Relaxed crystal structures

Y3IrO6 (R-3), relaxed in r2SCANh:
{"group": "R-3", "cell": {"a": 9.531, "c": 10.372}, "sites": [["Y", "18f", 0.0445, 0.2663, 0.1949], ["Ir", "3a", 0, 0, 0], ["Ir", "3b", 0, 0, 0.5], ["O", "18f", 0.0296, 0.1917, 0.887], ["O", "18f", 0.0319, 0.2087, 0.4028]]}

Y17Ir6AsO36 (P1), relaxed in r2SCANh:
{"group": "P1", "cell": {"a": 9.686, "b": 9.697, "c": 9.805, "alpha": 89.63, "beta": 90.05, "gamma": 60.23}, "sites": [["As", "1a", 0.7476, 0.8607, 0.5424], ["Y", "1a", 0.2957, 0.1089, 0.4838], ["Y", "1a", 0.4, 0.7153, 0.5194], ["Y", "1a", 0.6043, 0.2757, 0.4846], ["Y", "1a", 0.8863, 0.3945, 0.5152], ["Y", "1a", 0.1176, 0.5987, 0.4844], ["Y", "1a", 0.381, 0.5545, 0.8537], ["Y", "1a", 0.9586, 0.7782, 0.8268], ["Y", "1a", 0.0655, 0.3812, 0.8474], ["Y", "1a", 0.2696, 0.9547, 0.8197], ["Y", "1a", 0.5538, 0.0677, 0.8464], ["Y", "1a", 0.7781, 0.2706, 0.8203], ["Y", "1a", 0.0481, 0.2198, 0.1857], ["Y", "1a", 0.6224, 0.4428, 0.1559], ["Y", "1a", 0.7335, 0.044, 0.1861], ["Y", "1a", 0.9324, 0.6185, 0.1464], ["Y", "1a", 0.2218, 0.732, 0.1841], ["Y", "1a", 0.4458, 0.9371, 0.1532], ["Ir", "1a", -0.0001, 0.0008, -0.0003], ["Ir", "1a", 0.0026, 0.0023, 0.5012], ["Ir", "1a", 0.6616, 0.671, 0.336], ["Ir", "1a", 0.6679, 0.6642, 0.831], ["Ir", "1a", 0.3287, 0.3399, 0.6722], ["Ir", "1a", 0.331, 0.3347, 0.1662], ["O", "1a", 0.3629, 0.5013, 0.5625], ["O", "1a", 0.6319, 0.5004, 0.4399], ["O", "1a", 0.1329, 0.3666, 0.5639], ["O", "1a", 0.8423, 0.6586, 0.4676], ["O", "1a", 0.491, 0.1456, 0.5736], ["O", "1a", 0.4775, 0.8702, 0.4158], ["O", "1a", 0.0447, 0.1657, 0.4048], ["O", "1a", 0.9439, 0.8345, 0.5949], ["O", "1a", 0.8075, 0.0533, 0.3894], ["O", "1a", 0.2147, 0.9607, 0.6045], ["O", "1a", 0.1703, 0.7909, 0.4027], ["O", "1a", 0.832, 0.2084, 0.6011], ["O", "1a", 0.0311, 0.168, 0.8961], ["O", "1a", 0.3009, 0.17, 0.7774], ["O", "1a", 0.8016, 0.0303, 0.8937], ["O", "1a", 0.5299, 0.3069, 0.775], ["O", "1a", 0.1693, 0.8028, 0.8989], ["O", "1a", 0.1594, 0.543, 0.7705], ["O", "1a", 0.7149, 0.8277, 0.7211], ["O", "1a", 0.6303, 0.4997, 0.9368], ["O", "1a", 0.4581, 0.7035, 0.7375], ["O", "1a", 0.8753, 0.6295, 0.9292], ["O", "1a", 0.836, 0.4561, 0.7343], ["O", "1a", 0.5025, 0.8756, 0.9293], ["O", "1a", 0.7, 0.8279, 0.2204], ["O", "1a", 0.9709, 0.8288, 0.0994], ["O", "1a", 0.4763, 0.6922, 0.2197], ["O", "1a", 0.1977, 0.9697, 0.105], ["O", "1a", 0.8446, 0.4652, 0.2476], ["O", "1a", 0.8316, 0.1997, 0.0998], ["O", "1a", 0.3728, 0.5059, 0.0713], ["O", "1a", 0.2923, 0.1664, 0.2642], ["O", "1a", 0.1205, 0.3732, 0.0662], ["O", "1a", 0.5395, 0.2923, 0.2662], ["O", "1a", 0.5009, 0.129, 0.0654], ["O", "1a", 0.1573, 0.5429, 0.2686]]}

Y17GaIr6O36 (P1), relaxed in r2SCANh:
{"group": "P1", "cell": {"a": 9.448, "b": 9.469, "c": 10.392, "alpha": 89.55, "beta": 90.14, "gamma": 60.11}, "sites": [["Ga", "1a", 0.7211, 0.8773, 0.5374], ["Y", "1a", 0.2991, 0.1107, 0.4703], ["Y", "1a", 0.4091, 0.7095, 0.5254], ["Y", "1a", 0.6017, 0.2812, 0.4784], ["Y", "1a", 0.891, 0.4, 0.5276], ["Y", "1a", 0.1081, 0.6067, 0.4728], ["Y", "1a", 0.3764, 0.5578, 0.8626], ["Y", "1a", 0.9533, 0.7811, 0.8016], ["Y", "1a", 0.0674, 0.379, 0.8617], ["Y", "1a", 0.2628, 0.9578, 0.798], ["Y", "1a", 0.5563, 0.0662, 0.8545], ["Y", "1a", 0.7774, 0.2687, 0.8059], ["Y", "1a", 0.0454, 0.2195, 0.197], ["Y", "1a", 0.623, 0.4427, 0.1403], ["Y", "1a", 0.7305, 0.0409, 0.2043], ["Y", "1a", 0.9329, 0.6215, 0.1349], ["Y", "1a", 0.2227, 0.7319, 0.1964], ["Y", "1a", 0.4456, 0.9309, 0.1305], ["Ir", "1a", -0.0015, 0, 0.0007], ["Ir", "1a", -0.0041, -0.0017, 0.499], ["Ir", "1a", 0.6698, 0.6685, 0.3384], ["Ir", "1a", 0.6662, 0.6683, 0.8262], ["Ir", "1a", 0.3332, 0.3358, 0.667], ["Ir", "1a", 0.3353, 0.3306, 0.1675], ["O", "1a", 0.3642, 0.4976, 0.553], ["O", "1a", 0.6405, 0.502, 0.4494], ["O", "1a", 0.145, 0.3634, 0.5484], ["O", "1a", 0.846, 0.6575, 0.46], ["O", "1a", 0.4986, 0.1383, 0.5623], ["O", "1a", 0.5344, 0.8587, 0.4602], ["O", "1a", 0.033, 0.1765, 0.4026], ["O", "1a", 0.9591, 0.8301, 0.5972], ["O", "1a", 0.7789, 0.0115, 0.4192], ["O", "1a", 0.2088, 0.9696, 0.5892], ["O", "1a", 0.1779, 0.7925, 0.4022], ["O", "1a", 0.8273, 0.2053, 0.5997], ["O", "1a", 0.0303, 0.1618, 0.8865], ["O", "1a", 0.2999, 0.1741, 0.7786], ["O", "1a", 0.8073, 0.0298, 0.8848], ["O", "1a", 0.5238, 0.3078, 0.7816], ["O", "1a", 0.1601, 0.811, 0.8858], ["O", "1a", 0.1684, 0.5301, 0.7762], ["O", "1a", 0.6969, 0.8461, 0.7194], ["O", "1a", 0.6362, 0.4944, 0.932], ["O", "1a", 0.4555, 0.6987, 0.7329], ["O", "1a", 0.8734, 0.6381, 0.9271], ["O", "1a", 0.8449, 0.4578, 0.7341], ["O", "1a", 0.4891, 0.8756, 0.9232], ["O", "1a", 0.6963, 0.8239, 0.2147], ["O", "1a", 0.9681, 0.8398, 0.117], ["O", "1a", 0.4779, 0.695, 0.2217], ["O", "1a", 0.1913, 0.9689, 0.1137], ["O", "1a", 0.8277, 0.4755, 0.2214], ["O", "1a", 0.8376, 0.1876, 0.1171], ["O", "1a", 0.3641, 0.5107, 0.0702], ["O", "1a", 0.3079, 0.1486, 0.2623], ["O", "1a", 0.1259, 0.3638, 0.0688], ["O", "1a", 0.5445, 0.2984, 0.2691], ["O", "1a", 0.5125, 0.1246, 0.0665], ["O", "1a", 0.1551, 0.5389, 0.2663]]}

PrY17Ir6O36 (P1), relaxed in r2SCANh:
{"group": "P1", "cell": {"a": 9.599, "b": 9.596, "c": 10.239, "alpha": 89.99, "beta": 89.86, "gamma": 60.09}, "sites": [["Pr", "1a", 0.7121, 0.8865, 0.5198], ["Y", "1a", 0.284, 0.113, 0.4736], ["Y", "1a", 0.3965, 0.7132, 0.526], ["Y", "1a", 0.5989, 0.2912, 0.4722], ["Y", "1a", 0.8877, 0.3992, 0.5261], ["Y", "1a", 0.116, 0.595, 0.4729], ["Y", "1a", 0.3791, 0.5545, 0.8576], ["Y", "1a", 0.9567, 0.7777, 0.8107], ["Y", "1a", 0.0663, 0.3787, 0.8595], ["Y", "1a", 0.268, 0.9547, 0.8098], ["Y", "1a", 0.5542, 0.0679, 0.8615], ["Y", "1a", 0.7789, 0.2657, 0.8074], ["Y", "1a", 0.0439, 0.2221, 0.1913], ["Y", "1a", 0.6208, 0.4449, 0.1385], ["Y", "1a", 0.7349, 0.046, 0.1887], ["Y", "1a", 0.9335, 0.6212, 0.1433], ["Y", "1a", 0.2218, 0.7337, 0.1902], ["Y", "1a", 0.4447, 0.9339, 0.1444], ["Ir", "1a", 0.0007, 0.0001, -0.0001], ["Ir", "1a", 0.0019, -0.0005, 0.5001], ["Ir", "1a", 0.6658, 0.6655, 0.3309], ["Ir", "1a", 0.6669, 0.6669, 0.835], ["Ir", "1a", 0.3316, 0.3348, 0.6677], ["Ir", "1a", 0.3331, 0.3339, 0.1658], ["O", "1a", 0.3632, 0.4971, 0.5565], ["O", "1a", 0.6356, 0.5044, 0.4436], ["O", "1a", 0.1383, 0.3631, 0.5585], ["O", "1a", 0.8693, 0.624, 0.4334], ["O", "1a", 0.4879, 0.1486, 0.5505], ["O", "1a", 0.491, 0.8615, 0.4341], ["O", "1a", 0.0316, 0.1761, 0.4021], ["O", "1a", 0.9776, 0.8178, 0.5992], ["O", "1a", 0.7959, 0.0411, 0.3968], ["O", "1a", 0.2088, 0.9659, 0.5997], ["O", "1a", 0.175, 0.7913, 0.401], ["O", "1a", 0.824, 0.2084, 0.5971], ["O", "1a", 0.0299, 0.1634, 0.8889], ["O", "1a", 0.3045, 0.1697, 0.7787], ["O", "1a", 0.8071, 0.0303, 0.8906], ["O", "1a", 0.5271, 0.3025, 0.7766], ["O", "1a", 0.1654, 0.8061, 0.8909], ["O", "1a", 0.1705, 0.5259, 0.7823], ["O", "1a", 0.7018, 0.843, 0.7424], ["O", "1a", 0.6328, 0.4903, 0.9289], ["O", "1a", 0.4587, 0.7017, 0.7357], ["O", "1a", 0.8753, 0.6321, 0.9329], ["O", "1a", 0.8415, 0.4585, 0.7361], ["O", "1a", 0.4919, 0.8753, 0.9334], ["O", "1a", 0.6969, 0.8319, 0.225], ["O", "1a", 0.9708, 0.8357, 0.1096], ["O", "1a", 0.4739, 0.695, 0.2204], ["O", "1a", 0.1935, 0.9712, 0.1107], ["O", "1a", 0.8279, 0.4733, 0.2204], ["O", "1a", 0.8362, 0.1948, 0.108], ["O", "1a", 0.3676, 0.5082, 0.0677], ["O", "1a", 0.2967, 0.1612, 0.2639], ["O", "1a", 0.1236, 0.3676, 0.0699], ["O", "1a", 0.5417, 0.2999, 0.2624], ["O", "1a", 0.5084, 0.1239, 0.0706], ["O", "1a", 0.1604, 0.5425, 0.2623]]}

TlY17Ir6O36 (P1), relaxed in r2SCAN:
{"group": "P1", "cell": {"a": 9.534, "b": 9.543, "c": 10.502, "alpha": 89.68, "beta": 89.93, "gamma": 59.7}, "sites": [["Tl", "1a", 0.7115, 0.8918, 0.538], ["Y", "1a", 0.2911, 0.113, 0.467], ["Y", "1a", 0.4022, 0.7111, 0.5291], ["Y", "1a", 0.601, 0.2894, 0.4712], ["Y", "1a", 0.8886, 0.4021, 0.5299], ["Y", "1a", 0.1075, 0.6052, 0.4697], ["Y", "1a", 0.3774, 0.5551, 0.8622], ["Y", "1a", 0.9557, 0.7796, 0.8075], ["Y", "1a", 0.0661, 0.3781, 0.8635], ["Y", "1a", 0.2671, 0.9563, 0.8022], ["Y", "1a", 0.5529, 0.0705, 0.8658], ["Y", "1a", 0.7787, 0.2653, 0.8031], ["Y", "1a", 0.0436, 0.2198, 0.1955], ["Y", "1a", 0.6221, 0.4403, 0.1357], ["Y", "1a", 0.7336, 0.0399, 0.1997], ["Y", "1a", 0.9336, 0.6195, 0.1374], ["Y", "1a", 0.2223, 0.7313, 0.1951], ["Y", "1a", 0.4447, 0.9293, 0.1363], ["Ir", "1a", -0.0003, -0.0012, 0.0001], ["Ir", "1a", 0.0037, 0.0009, 0.5002], ["Ir", "1a", 0.6666, 0.6642, 0.3298], ["Ir", "1a", 0.666, 0.6658, 0.8348], ["Ir", "1a", 0.3308, 0.3368, 0.6667], ["Ir", "1a", 0.3334, 0.3314, 0.1671], ["O", "1a", 0.3605, 0.4979, 0.552], ["O", "1a", 0.6373, 0.5047, 0.4469], ["O", "1a", 0.141, 0.3666, 0.5511], ["O", "1a", 0.8533, 0.639, 0.4407], ["O", "1a", 0.4846, 0.1546, 0.5464], ["O", "1a", 0.5113, 0.8541, 0.4413], ["O", "1a", 0.0318, 0.1805, 0.4027], ["O", "1a", 0.9769, 0.8313, 0.6011], ["O", "1a", 0.8033, 0.0311, 0.4047], ["O", "1a", 0.214, 0.9706, 0.5946], ["O", "1a", 0.1788, 0.7926, 0.4014], ["O", "1a", 0.8256, 0.2085, 0.5974], ["O", "1a", 0.03, 0.1609, 0.8866], ["O", "1a", 0.3029, 0.1736, 0.7806], ["O", "1a", 0.8072, 0.0311, 0.887], ["O", "1a", 0.5243, 0.3042, 0.7789], ["O", "1a", 0.1626, 0.8098, 0.8852], ["O", "1a", 0.1694, 0.5266, 0.7821], ["O", "1a", 0.6959, 0.8439, 0.7463], ["O", "1a", 0.6358, 0.4853, 0.93], ["O", "1a", 0.4586, 0.6968, 0.7357], ["O", "1a", 0.8751, 0.6349, 0.9315], ["O", "1a", 0.8435, 0.4588, 0.7361], ["O", "1a", 0.4869, 0.8757, 0.9306], ["O", "1a", 0.6967, 0.8242, 0.2154], ["O", "1a", 0.9697, 0.8367, 0.113], ["O", "1a", 0.4758, 0.6915, 0.2159], ["O", "1a", 0.1903, 0.9683, 0.1143], ["O", "1a", 0.8266, 0.4725, 0.2147], ["O", "1a", 0.8385, 0.1857, 0.1162], ["O", "1a", 0.3633, 0.5092, 0.0685], ["O", "1a", 0.3024, 0.1528, 0.2612], ["O", "1a", 0.1257, 0.3619, 0.0695], ["O", "1a", 0.5428, 0.2987, 0.2655], ["O", "1a", 0.5111, 0.1234, 0.071], ["O", "1a", 0.1558, 0.5407, 0.2654]]}

TlY17Ir6O36 (P1), no spin, relaxed in r2SCANh:
{"group": "P1", "cell": {"a": 9.487, "b": 9.496, "c": 10.542, "alpha": 89.71, "beta": 89.95, "gamma": 59.74}, "sites": [["Tl", "1a", 0.7118, 0.8919, 0.5382], ["Y", "1a", 0.2919, 0.1131, 0.4663], ["Y", "1a", 0.4031, 0.7113, 0.5304], ["Y", "1a", 0.6016, 0.2898, 0.4702], ["Y", "1a", 0.8897, 0.4023, 0.531], ["Y", "1a", 0.1083, 0.6054, 0.4686], ["Y", "1a", 0.3777, 0.5562, 0.8638], ["Y", "1a", 0.9565, 0.7798, 0.8051], ["Y", "1a", 0.0667, 0.3783, 0.8646], ["Y", "1a", 0.2675, 0.9572, 0.8008], ["Y", "1a", 0.5542, 0.0705, 0.8664], ["Y", "1a", 0.7789, 0.2663, 0.8018], ["Y", "1a", 0.0442, 0.2209, 0.197], ["Y", "1a", 0.6232, 0.4412, 0.1349], ["Y", "1a", 0.7338, 0.0408, 0.2009], ["Y", "1a", 0.9341, 0.6209, 0.1357], ["Y", "1a", 0.2232, 0.7322, 0.1968], ["Y", "1a", 0.445, 0.9305, 0.1347], ["Ir", "1a", 0.0003, -0.0004, 0.0002], ["Ir", "1a", 0.0034, 0.0012, 0.5001], ["Ir", "1a", 0.6675, 0.6651, 0.3307], ["Ir", "1a", 0.6666, 0.6665, 0.834], ["Ir", "1a", 0.3322, 0.3366, 0.6667], ["Ir", "1a", 0.334, 0.3323, 0.1671], ["O", "1a", 0.3616, 0.4971, 0.5513], ["O", "1a", 0.6384, 0.5058, 0.448], ["O", "1a", 0.1433, 0.3663, 0.55], ["O", "1a", 0.8527, 0.6411, 0.4438], ["O", "1a", 0.4874, 0.1527, 0.5472], ["O", "1a", 0.5139, 0.8543, 0.4443], ["O", "1a", 0.0317, 0.1812, 0.4027], ["O", "1a", 0.9751, 0.8302, 0.6001], ["O", "1a", 0.8006, 0.0289, 0.4059], ["O", "1a", 0.2136, 0.9718, 0.5945], ["O", "1a", 0.18, 0.7931, 0.4019], ["O", "1a", 0.8253, 0.2087, 0.5972], ["O", "1a", 0.0303, 0.1608, 0.8855], ["O", "1a", 0.3036, 0.1748, 0.7816], ["O", "1a", 0.8091, 0.0311, 0.8857], ["O", "1a", 0.5237, 0.3053, 0.7805], ["O", "1a", 0.1619, 0.8115, 0.8842], ["O", "1a", 0.1713, 0.5258, 0.7823], ["O", "1a", 0.6953, 0.8458, 0.7434], ["O", "1a", 0.6373, 0.4863, 0.9301], ["O", "1a", 0.4593, 0.6966, 0.7357], ["O", "1a", 0.8751, 0.637, 0.9307], ["O", "1a", 0.8449, 0.4594, 0.736], ["O", "1a", 0.4876, 0.8758, 0.93], ["O", "1a", 0.697, 0.8245, 0.2151], ["O", "1a", 0.9706, 0.8386, 0.1145], ["O", "1a", 0.4775, 0.6926, 0.2157], ["O", "1a", 0.1901, 0.9694, 0.1151], ["O", "1a", 0.8269, 0.4746, 0.2145], ["O", "1a", 0.8399, 0.1859, 0.1171], ["O", "1a", 0.3632, 0.5106, 0.0689], ["O", "1a", 0.3042, 0.1528, 0.2615], ["O", "1a", 0.1266, 0.3621, 0.0695], ["O", "1a", 0.543, 0.3006, 0.2654], ["O", "1a", 0.5122, 0.1246, 0.0707], ["O", "1a", 0.1556, 0.5411, 0.2651]]}

Y17InIr6O36 (P1), relaxed in r2SCANh:
{"group": "P1", "cell": {"a": 9.468, "b": 9.479, "c": 10.513, "alpha": 89.78, "beta": 90.02, "gamma": 59.82}, "sites": [["In", "1a", 0.7116, 0.8905, 0.5374], ["Y", "1a", 0.2933, 0.1119, 0.4682], ["Y", "1a", 0.4046, 0.7104, 0.5295], ["Y", "1a", 0.601, 0.2875, 0.4717], ["Y", "1a", 0.8896, 0.4021, 0.5304], ["Y", "1a", 0.1076, 0.6058, 0.4702], ["Y", "1a", 0.377, 0.5562, 0.8641], ["Y", "1a", 0.9549, 0.7793, 0.8028], ["Y", "1a", 0.0669, 0.3778, 0.8641], ["Y", "1a", 0.2658, 0.9566, 0.8001], ["Y", "1a", 0.5551, 0.068, 0.8637], ["Y", "1a", 0.7782, 0.2664, 0.8025], ["Y", "1a", 0.0444, 0.2208, 0.1978], ["Y", "1a", 0.6231, 0.4422, 0.1364], ["Y", "1a", 0.7325, 0.0415, 0.2015], ["Y", "1a", 0.9333, 0.6215, 0.1352], ["Y", "1a", 0.2227, 0.7322, 0.1978], ["Y", "1a", 0.4449, 0.9307, 0.1338], ["Ir", "1a", -0.0003, -0.0006, 0.0004], ["Ir", "1a", -0.0002, 0.0006, 0.4998], ["Ir", "1a", 0.6679, 0.6663, 0.3339], ["Ir", "1a", 0.6663, 0.6666, 0.8319], ["Ir", "1a", 0.334, 0.3339, 0.6666], ["Ir", "1a", 0.3337, 0.3321, 0.1675], ["O", "1a", 0.3624, 0.4958, 0.5519], ["O", "1a", 0.6388, 0.5045, 0.4485], ["O", "1a", 0.1447, 0.3646, 0.5492], ["O", "1a", 0.8492, 0.648, 0.4524], ["O", "1a", 0.4968, 0.1416, 0.553], ["O", "1a", 0.5189, 0.8559, 0.452], ["O", "1a", 0.0319, 0.1794, 0.4031], ["O", "1a", 0.9642, 0.8303, 0.5984], ["O", "1a", 0.7907, 0.0233, 0.4089], ["O", "1a", 0.2107, 0.9712, 0.5937], ["O", "1a", 0.1795, 0.7922, 0.403], ["O", "1a", 0.8241, 0.2086, 0.5976], ["O", "1a", 0.03, 0.1606, 0.8857], ["O", "1a", 0.3028, 0.1737, 0.781], ["O", "1a", 0.809, 0.0298, 0.8852], ["O", "1a", 0.5234, 0.305, 0.782], ["O", "1a", 0.1603, 0.8109, 0.884], ["O", "1a", 0.1713, 0.5252, 0.7792], ["O", "1a", 0.6945, 0.8462, 0.7348], ["O", "1a", 0.637, 0.4881, 0.9307], ["O", "1a", 0.4579, 0.6962, 0.7353], ["O", "1a", 0.8745, 0.6375, 0.9294], ["O", "1a", 0.8454, 0.4581, 0.7357], ["O", "1a", 0.4877, 0.8752, 0.9286], ["O", "1a", 0.6964, 0.8247, 0.2159], ["O", "1a", 0.9699, 0.839, 0.1156], ["O", "1a", 0.4775, 0.6938, 0.2181], ["O", "1a", 0.1901, 0.9691, 0.1153], ["O", "1a", 0.8271, 0.4755, 0.2172], ["O", "1a", 0.8395, 0.1866, 0.1176], ["O", "1a", 0.3627, 0.511, 0.0696], ["O", "1a", 0.3054, 0.1517, 0.2627], ["O", "1a", 0.1259, 0.3623, 0.0694], ["O", "1a", 0.5426, 0.3014, 0.2659], ["O", "1a", 0.5118, 0.1246, 0.0697], ["O", "1a", 0.1541, 0.5409, 0.2658]]}

Y17Ir6SbO36 (P1), relaxed in r2SCANh:
{"group": "P1", "cell": {"a": 9.68, "b": 9.69, "c": 9.894, "alpha": 89.55, "beta": 89.86, "gamma": 60.12}, "sites": [["Sb", "1a", 0.7314, 0.8783, 0.5283], ["Y", "1a", 0.2908, 0.1111, 0.4801], ["Y", "1a", 0.3978, 0.7164, 0.5196], ["Y", "1a", 0.5994, 0.2853, 0.483], ["Y", "1a", 0.8864, 0.3979, 0.5159], ["Y", "1a", 0.1158, 0.5982, 0.4824], ["Y", "1a", 0.3805, 0.5546, 0.8525], ["Y", "1a", 0.9557, 0.7785, 0.8251], ["Y", "1a", 0.0649, 0.3813, 0.8501], ["Y", "1a", 0.2688, 0.9548, 0.818], ["Y", "1a", 0.5531, 0.0676, 0.853], ["Y", "1a", 0.7791, 0.2683, 0.815], ["Y", "1a", 0.0472, 0.2201, 0.1853], ["Y", "1a", 0.6222, 0.4417, 0.149], ["Y", "1a", 0.7328, 0.0428, 0.1862], ["Y", "1a", 0.9343, 0.6173, 0.1484], ["Y", "1a", 0.2225, 0.7306, 0.1847], ["Y", "1a", 0.4436, 0.9354, 0.1537], ["Ir", "1a", 0, 0.0001, 0.0009], ["Ir", "1a", 0.0025, 0.001, 0.5011], ["Ir", "1a", 0.6616, 0.6682, 0.3304], ["Ir", "1a", 0.6672, 0.6658, 0.8334], ["Ir", "1a", 0.3292, 0.3386, 0.6709], ["Ir", "1a", 0.3326, 0.3338, 0.1665], ["O", "1a", 0.3626, 0.5017, 0.5622], ["O", "1a", 0.6319, 0.5019, 0.4398], ["O", "1a", 0.1339, 0.3655, 0.5633], ["O", "1a", 0.8566, 0.6445, 0.446], ["O", "1a", 0.49, 0.1468, 0.5661], ["O", "1a", 0.472, 0.8695, 0.4098], ["O", "1a", 0.0402, 0.1692, 0.4031], ["O", "1a", 0.9523, 0.8331, 0.5979], ["O", "1a", 0.8011, 0.0367, 0.4012], ["O", "1a", 0.2113, 0.9639, 0.6024], ["O", "1a", 0.1701, 0.7906, 0.4024], ["O", "1a", 0.829, 0.2089, 0.598], ["O", "1a", 0.0296, 0.1683, 0.8965], ["O", "1a", 0.302, 0.1695, 0.7773], ["O", "1a", 0.8018, 0.0317, 0.8958], ["O", "1a", 0.5297, 0.305, 0.7735], ["O", "1a", 0.1682, 0.8038, 0.8969], ["O", "1a", 0.1613, 0.539, 0.7737], ["O", "1a", 0.711, 0.8353, 0.7351], ["O", "1a", 0.6311, 0.4943, 0.9322], ["O", "1a", 0.4579, 0.7054, 0.7361], ["O", "1a", 0.8753, 0.6278, 0.9327], ["O", "1a", 0.8368, 0.458, 0.7332], ["O", "1a", 0.4979, 0.8753, 0.9324], ["O", "1a", 0.6987, 0.8275, 0.2178], ["O", "1a", 0.9707, 0.8297, 0.1026], ["O", "1a", 0.4748, 0.6895, 0.2179], ["O", "1a", 0.1966, 0.9691, 0.1068], ["O", "1a", 0.8393, 0.465, 0.2382], ["O", "1a", 0.8338, 0.1949, 0.1064], ["O", "1a", 0.3723, 0.5047, 0.0686], ["O", "1a", 0.2917, 0.1668, 0.2639], ["O", "1a", 0.1237, 0.3717, 0.0672], ["O", "1a", 0.5431, 0.2917, 0.2665], ["O", "1a", 0.5035, 0.126, 0.069], ["O", "1a", 0.1613, 0.5413, 0.2676]]}

LaY17Ir6O36 (P1), relaxed in r2SCANh:
{"group": "P1", "cell": {"a": 9.602, "b": 9.598, "c": 10.236, "alpha": 89.98, "beta": 89.82, "gamma": 60.13}, "sites": [["La", "1a", 0.7125, 0.886, 0.5198], ["Y", "1a", 0.2834, 0.1133, 0.4736], ["Y", "1a", 0.3962, 0.7135, 0.5258], ["Y", "1a", 0.5989, 0.2916, 0.4719], ["Y", "1a", 0.8877, 0.3991, 0.5261], ["Y", "1a", 0.1169, 0.5943, 0.4728], ["Y", "1a", 0.3795, 0.5543, 0.8572], ["Y", "1a", 0.9573, 0.7773, 0.812], ["Y", "1a", 0.0664, 0.3785, 0.8597], ["Y", "1a", 0.2684, 0.9545, 0.8101], ["Y", "1a", 0.5541, 0.0679, 0.862], ["Y", "1a", 0.7791, 0.2653, 0.8074], ["Y", "1a", 0.0437, 0.222, 0.1913], ["Y", "1a", 0.6208, 0.4446, 0.138], ["Y", "1a", 0.7351, 0.0459, 0.1881], ["Y", "1a", 0.9337, 0.6208, 0.1439], ["Y", "1a", 0.2221, 0.7335, 0.1898], ["Y", "1a", 0.4446, 0.934, 0.1452], ["Ir", "1a", 0.001, 0, 0.0001], ["Ir", "1a", 0.0018, -0.0008, 0.5002], ["Ir", "1a", 0.6658, 0.6657, 0.331], ["Ir", "1a", 0.6672, 0.6668, 0.8353], ["Ir", "1a", 0.3315, 0.3349, 0.6678], ["Ir", "1a", 0.333, 0.3339, 0.1658], ["O", "1a", 0.3635, 0.4971, 0.5566], ["O", "1a", 0.6355, 0.5047, 0.4439], ["O", "1a", 0.1381, 0.3631, 0.5588], ["O", "1a", 0.8707, 0.6227, 0.4317], ["O", "1a", 0.4873, 0.1491, 0.5505], ["O", "1a", 0.4891, 0.8624, 0.4317], ["O", "1a", 0.0314, 0.1759, 0.4023], ["O", "1a", 0.9794, 0.8166, 0.6001], ["O", "1a", 0.7965, 0.0427, 0.3955], ["O", "1a", 0.2087, 0.9656, 0.5999], ["O", "1a", 0.1748, 0.7913, 0.4008], ["O", "1a", 0.824, 0.2082, 0.597], ["O", "1a", 0.0301, 0.1632, 0.8889], ["O", "1a", 0.3047, 0.1696, 0.7788], ["O", "1a", 0.8072, 0.0303, 0.8912], ["O", "1a", 0.5272, 0.3022, 0.7765], ["O", "1a", 0.1661, 0.8058, 0.8916], ["O", "1a", 0.1707, 0.5257, 0.783], ["O", "1a", 0.7026, 0.8427, 0.7438], ["O", "1a", 0.6328, 0.49, 0.9284], ["O", "1a", 0.459, 0.7021, 0.7355], ["O", "1a", 0.8755, 0.6313, 0.9334], ["O", "1a", 0.8416, 0.4584, 0.7361], ["O", "1a", 0.492, 0.875, 0.9338], ["O", "1a", 0.6971, 0.8316, 0.2244], ["O", "1a", 0.9711, 0.8352, 0.1094], ["O", "1a", 0.4745, 0.6943, 0.2204], ["O", "1a", 0.1935, 0.9713, 0.1109], ["O", "1a", 0.8274, 0.4731, 0.2205], ["O", "1a", 0.8361, 0.195, 0.1074], ["O", "1a", 0.3678, 0.508, 0.0675], ["O", "1a", 0.2959, 0.1619, 0.264], ["O", "1a", 0.1234, 0.3676, 0.0702], ["O", "1a", 0.5416, 0.2998, 0.2622], ["O", "1a", 0.5082, 0.1238, 0.0709], ["O", "1a", 0.161, 0.5424, 0.2622]]}
